Relaxed point defects in AlAs (F-43m)

Each is one defect in a periodic cell, named by the atoms that it adds and removes. Nearby atoms may have rearranged, and its site needn't be the most stable one. Unless it was free, the lattice is the bulk crystal's, which may come from another functional.

Ge in place of one As atom (Al64As63Ge, charge -1), relaxed in r2SCAN+rVV10:
128
Lattice="-11.3306 0 11.3306 0 11.3306 11.3306 -11.3306 11.3306 0" pbc="T T T"
Al -5.659 2.828 2.83
Al -8.501 5.669 2.83
Al -11.334 8.512 2.836
Al -14.148 11.326 2.836
As -4.251 4.25 4.25
As -7.082 7.082 4.249
As -9.904 9.907 4.256
As -12.759 12.757 4.26
Al -11.334 11.326 5.65
Al -8.5 2.828 5.672
Al -11.333 5.664 5.669
Al -5.667 5.665 5.664
Al -8.506 8.497 5.665
Al -16.995 11.325 5.668
Al -14.166 14.157 5.668
As -7.081 4.25 7.081
As -9.914 7.081 7.082
As -4.249 7.084 7.081
As -12.747 9.913 7.082
As -7.082 9.914 7.081
As -15.58 12.746 7.082
As -9.915 12.745 7.073
As -12.748 15.581 7.082
Al -11.331 2.831 8.517
Al -14.162 5.659 8.5
Al -8.504 5.665 8.497
Al -11.334 8.493 8.497
Al -5.667 8.5 8.5
Al -19.826 11.326 8.514
Al -14.165 11.326 8.497
Al -8.501 11.331 8.493
Al -16.994 14.156 8.496
Al -11.328 14.158 8.492
Al -14.162 16.995 8.499
As -9.9 4.256 9.907
As -12.745 7.078 9.917
As -7.081 7.082 9.913
As -15.58 9.913 9.914
As -9.915 9.912 9.914
As -4.249 9.914 9.915
As -12.748 12.747 9.913
As -7.082 12.746 9.914
As -18.401 12.757 9.904
As -15.579 15.58 9.913
As -9.916 15.58 9.913
As -12.747 18.413 9.914
Al -14.145 2.831 11.331
Al -11.332 5.644 11.33
Al -16.993 5.664 11.329
Al -19.826 8.511 11.329
Al -14.165 8.493 11.328
Al -8.501 8.491 11.333
Al -17.011 11.326 11.328
Al -11.332 11.328 11.33
Al -5.661 11.331 11.334
Al -14.169 14.158 11.333
Al -8.497 14.163 11.33
Al -16.995 16.995 11.337
Al -11.328 17 11.334
Al -14.164 19.827 11.338
Al -22.632 11.353 11.36
Al -19.849 14.136 11.353
As -15.58 7.081 12.748
As -9.915 7.071 12.747
As -12.747 9.912 12.747
As -7.082 9.912 12.747
As -15.588 12.745 12.748
As -9.914 12.747 12.747
As -4.24 12.745 12.747
Ge -21.247 12.757 12.746
As -18.404 15.587 12.734
As -12.748 15.58 12.746
As -7.081 15.58 12.748
As -15.58 18.411 12.747
As -9.915 18.421 12.748
As -12.756 21.236 12.736
As -12.755 4.256 12.762
As -18.406 9.907 12.757
Al -19.859 11.356 14.133
Al -22.64 14.136 14.143
Al -14.164 5.665 14.158
Al -16.997 8.497 14.156
Al -11.328 8.491 14.161
Al -14.168 11.331 14.161
Al -8.497 11.328 14.165
Al -17.014 14.162 14.164
Al -11.332 14.163 14.165
Al -19.828 16.976 14.165
Al -14.166 16.995 14.166
Al -16.995 19.823 14.167
As -12.748 7.082 15.581
As -15.581 9.915 15.579
As -9.914 9.912 15.58
As -18.407 12.733 15.585
As -12.747 12.746 15.58
As -7.081 12.747 15.581
As -21.258 15.587 15.588
As -15.581 15.576 15.578
As -9.913 15.579 15.581
As -18.414 18.409 15.579
As -12.747 18.41 15.58
As -15.58 21.243 15.58
Al -14.162 8.501 16.994
Al -16.997 11.337 16.995
Al -11.328 11.331 17.001
Al -19.828 14.162 16.978
Al -14.165 14.163 16.999
Al -22.655 16.996 16.997
Al -16.997 16.991 16.996
Al -19.826 19.824 16.998
Al -14.164 19.824 16.997
As -12.747 9.914 18.413
As -15.58 12.745 18.413
As -9.915 12.746 18.422
As -18.415 15.576 18.411
As -12.745 15.575 18.414
As -21.245 18.412 18.412
As -15.579 18.407 18.413
As -18.412 21.243 18.413
Al -14.163 11.337 19.83
Al -16.994 14.163 19.827
Al -19.826 16.995 19.826
Al -22.653 19.827 19.829
Al -16.995 19.824 19.828
As -12.753 12.732 21.241
As -15.579 15.575 21.248
As -18.413 18.411 21.246
As -21.255 21.237 21.238

Ge in place of one As atom (Al64As63Ge, charge +1, atomic moments summing to 1 μB), relaxed in r2SCAN+rVV10:
128
Lattice="-11.3306 0 11.3306 0 11.3306 11.3306 -11.3306 11.3306 0" pbc="T T T"
Al -5.673 5.672 0.001
Al -8.501 8.511 0.014
Al -8.497 5.665 2.834
Al -2.841 5.667 2.838
Al -11.315 8.511 2.829
Al -5.656 8.492 2.845
Al -0.05 2.849 2.861
As -4.25 4.242 4.246
As -7.079 7.078 4.252
As -9.901 9.912 4.264
As -12.758 12.719 4.263
Al -2.84 2.843 5.674
Al -11.329 5.673 5.657
Al -5.665 5.662 5.665
Al -0.006 5.663 5.67
Al -14.162 8.502 5.664
Al -8.486 8.491 5.677
Al -2.83 8.49 5.666
Al -11.317 11.324 5.682
Al -5.641 11.321 5.69
Al -8.487 14.158 5.685
As -7.084 4.243 7.08
As -9.916 7.08 7.083
As -4.247 7.073 7.084
As -12.746 9.911 7.086
As -7.076 9.91 7.089
As -15.579 12.731 7.082
As -9.909 12.746 7.091
As -12.742 15.572 7.086
Al -5.657 2.843 8.49
Al -14.166 5.671 8.495
Al -8.494 5.668 8.489
Al -16.997 8.502 8.499
Al -11.328 8.496 8.501
Al -5.664 8.49 8.501
Al -0.009 8.497 8.494
Al -14.155 11.329 8.507
Al -8.493 11.326 8.505
Al -2.852 11.324 8.477
Al -11.324 14.16 8.508
Al -5.668 14.164 8.5
Al -14.161 16.994 8.501
Al -8.497 17 8.507
As -9.931 4.248 9.902
As -12.749 7.082 9.913
As -7.085 7.073 9.918
As -15.577 9.912 9.915
As -9.915 9.912 9.915
As -4.251 9.913 9.913
As -18.4 12.72 9.901
As -12.743 12.746 9.918
As -7.082 12.748 9.915
As -15.575 15.571 9.918
As -9.911 15.582 9.917
As -12.743 18.41 9.917
Al -8.475 2.849 11.274
Al -11.332 5.674 11.33
Al -5.662 5.662 11.323
Al -14.161 8.497 11.333
Al -8.498 8.5 11.33
Al -2.834 8.498 11.32
Al -16.982 11.325 11.344
Al -11.328 11.328 11.333
Al -5.672 11.328 11.328
Al -14.153 14.16 11.337
Al -8.498 14.162 11.332
Al -2.859 14.167 11.32
Al -11.326 16.994 11.334
As -12.756 4.245 12.732
As -15.579 7.08 12.745
As -9.916 7.083 12.745
As -12.746 9.912 12.746
As -7.084 9.913 12.746
As -9.914 12.747 12.747
As -4.258 12.748 12.742
As -12.744 15.582 12.749
As -7.083 15.583 12.745
As -9.912 18.414 12.748
As -12.742 21.259 12.745
As -18.4 9.914 12.759
Ge -21.226 12.7 12.767
As -15.57 12.746 12.751
As -18.417 15.562 12.758
As -15.579 18.41 12.75
Al -8.503 5.67 14.159
Al -11.332 8.5 14.163
Al -5.671 8.497 14.16
Al -14.157 11.326 14.167
Al -8.5 11.329 14.161
Al -2.851 11.329 14.154
Al -19.776 11.353 14.22
Al -16.978 14.157 14.173
Al -11.328 14.163 14.163
Al -5.673 14.162 14.159
Al -14.154 17 14.164
As -12.743 7.073 15.576
As -15.572 9.91 15.585
As -9.915 9.913 15.577
As -12.747 12.748 15.579
As -7.085 12.747 15.576
As -18.366 12.756 15.626
As -21.233 15.565 15.578
As -15.574 15.59 15.581
As -9.916 15.583 15.578
As -18.414 18.409 15.578
As -12.742 18.427 15.573
As -15.584 21.241 15.578
Al -8.501 8.496 16.99
Al -11.334 11.328 16.988
Al -5.673 11.329 16.987
Al -14.162 14.164 16.992
Al -8.502 14.162 16.987
Al -16.995 16.999 16.997
As -12.748 9.913 18.409
As -9.919 12.749 18.402
As -15.578 12.756 18.414
As -18.409 15.59 18.419
As -12.754 15.594 18.398
As -21.242 18.41 18.412
As -15.581 18.419 18.41
As -18.413 21.24 18.405
Al -8.507 11.328 19.808
Al -11.342 14.168 19.8
As -12.789 12.77 21.201
As -15.591 15.593 21.238
As -18.417 18.426 21.249
As -21.246 21.255 21.245
Al -11.383 11.374 22.601

Ge in place of one As atom (Al64As63Ge, atomic moments summing to 0.5 μB), relaxed in r2SCAN+rVV10:
128
Lattice="-11.3306 0 11.3306 0 11.3306 11.3306 -11.3306 11.3306 0" pbc="T T T"
Al -8.501 8.499 0.002
Al -8.498 5.664 2.834
Al -11.33 8.497 2.832
Al -5.66 8.485 2.837
Al -8.495 11.322 2.846
As -4.247 4.242 4.242
As -12.716 12.748 4.219
As -7.077 7.072 4.254
As -9.908 9.887 4.265
Al -2.821 2.833 5.654
Al -5.663 5.655 5.667
Al 0.002 5.673 5.672
Al -14.16 8.497 5.663
Al -8.497 8.483 5.673
Al -2.832 8.492 5.665
Al -11.318 11.324 5.656
Al -5.658 11.325 5.674
As -7.089 4.243 7.083
As -9.922 7.078 7.083
As -4.25 7.075 7.082
As -12.748 9.92 7.078
As -7.081 9.905 7.08
As -15.581 12.74 7.083
As -9.912 12.744 7.079
As -12.74 15.571 7.08
Al -5.68 2.834 8.511
Al -14.164 5.667 8.499
Al -8.503 5.672 8.493
Al -17 8.497 8.504
Al -11.331 8.503 8.495
Al -5.668 8.493 8.498
Al -14.158 11.329 8.506
Al -8.494 11.327 8.494
Al -2.842 11.326 8.49
Al -11.322 14.159 8.501
Al -5.661 14.159 8.497
Al -14.166 16.985 8.495
Al -8.495 16.992 8.498
Al -11.335 19.813 8.491
As -9.931 4.267 9.899
As -12.755 7.097 9.91
As -7.086 7.078 9.916
As -15.587 9.921 9.917
As -9.912 9.916 9.913
As -4.25 9.904 9.91
As -18.445 12.749 9.946
As -12.743 12.749 9.919
As -7.079 12.744 9.912
As -15.582 15.572 9.921
As -9.912 15.58 9.917
As -12.754 18.401 9.909
Al -11.34 5.682 11.324
Al -5.663 5.67 11.332
Al -14.169 8.505 11.333
Al -8.498 8.5 11.332
Al -17.01 11.325 11.347
Al -11.328 11.328 11.333
Al -5.659 11.328 11.326
Al -0.008 11.32 11.319
Al -14.161 14.159 11.34
Al -8.495 14.16 11.329
Al -11.331 16.995 11.331
Al -5.663 16.992 11.329
Al -14.171 19.813 11.328
Al -8.54 2.892 11.365
As -12.758 4.263 12.735
As -15.579 7.079 12.743
As -9.915 7.084 12.748
As -7.079 9.917 12.745
Ge -21.246 12.673 12.745
As -9.915 12.748 12.747
As -4.246 12.745 12.746
As -12.745 15.58 12.75
As -7.084 15.58 12.745
As -9.915 18.407 12.748
As -12.76 21.218 12.738
As -18.404 9.891 12.758
As -12.749 9.917 12.75
As -15.585 12.746 12.75
As -18.402 15.594 12.761
As -15.583 18.407 12.753
Al -11.29 2.891 14.132
Al -14.151 22.655 14.149
Al -14.167 5.671 14.161
Al -8.49 5.682 14.173
Al -11.33 8.501 14.164
Al -5.661 8.504 14.164
Al -14.169 11.328 14.168
Al -8.5 11.328 14.162
Al -17.001 14.154 14.176
Al -11.333 14.159 14.167
Al -5.668 14.159 14.156
Al -14.166 16.99 14.167
As -12.744 7.078 15.577
As -15.58 9.905 15.584
As -9.916 9.917 15.583
As -18.397 12.731 15.598
As -12.75 12.744 15.583
As -7.086 12.749 15.576
As -21.231 15.598 15.597
As -15.583 15.579 15.585
As -9.917 15.58 15.578
As -18.405 18.427 15.588
As -12.747 18.407 15.578
As -15.573 21.251 15.58
Al -8.498 8.504 17.002
Al -11.335 11.328 17.003
Al -5.672 11.329 16.99
Al -19.817 14.155 16.995
Al -14.168 14.159 16.999
Al -8.507 14.159 16.995
Al -16.994 16.998 17
Al -11.334 16.992 16.998
As -12.751 9.905 18.414
As -15.581 12.743 18.412
As -9.917 12.746 18.417
As -18.408 15.578 18.414
As -12.753 15.579 18.412
As -21.238 18.409 18.412
As -15.579 18.419 18.415
As -18.412 21.251 18.42
Al -11.344 14.155 19.831
Al -19.843 22.655 19.841
As -12.764 12.731 21.228
As -15.578 15.579 21.243
As -18.414 18.408 21.249
As -21.255 21.217 21.23
Al -14.159 14.154 22.651
